Relaxed structures from a DFT study of gaseous TeO2Cl2; name: dichlorodioxotellurium

They can include metastable forms and fragments. An ion may have rearranged or come apart. Learned potentials proposed many of the starting structures.

The neutral form of TeO2Cl2 (2 Cl, 2 O and 1 Te atoms, singlet), relaxed in ωB97X-D3(BJ):
5
pbc="F F F"
Te 0.237 0.092 -0.076
O 1.379 -1.046 -0.783
O 0.569 1.804 0.161
Cl -0.462 -0.759 1.915
Cl -1.723 -0.091 -1.218

The cation of TeO2Cl2 (2 Cl, 2 O and 1 Te atoms, charge +1, doublet), relaxed in ωB97X-D3(BJ):
5
pbc="F F F"
Te 0.145 -0.102 -0.081
O 1.435 -1.031 -0.806
O 0.674 1.719 0.134
Cl -0.501 -0.659 1.965
Cl -1.753 0.074 -1.212

The anion of TeO2Cl2 (2 Cl, 2 O and 1 Te atoms, charge -1, doublet), relaxed in ωB97X-D3(BJ):
5
pbc="F F F"
Te -0.315 -0.457 0.107
O 1.032 -1.19 -0.791
O 0.072 1.445 0.195
Cl 0.817 -0.248 2.347
Cl -1.606 0.449 -1.858
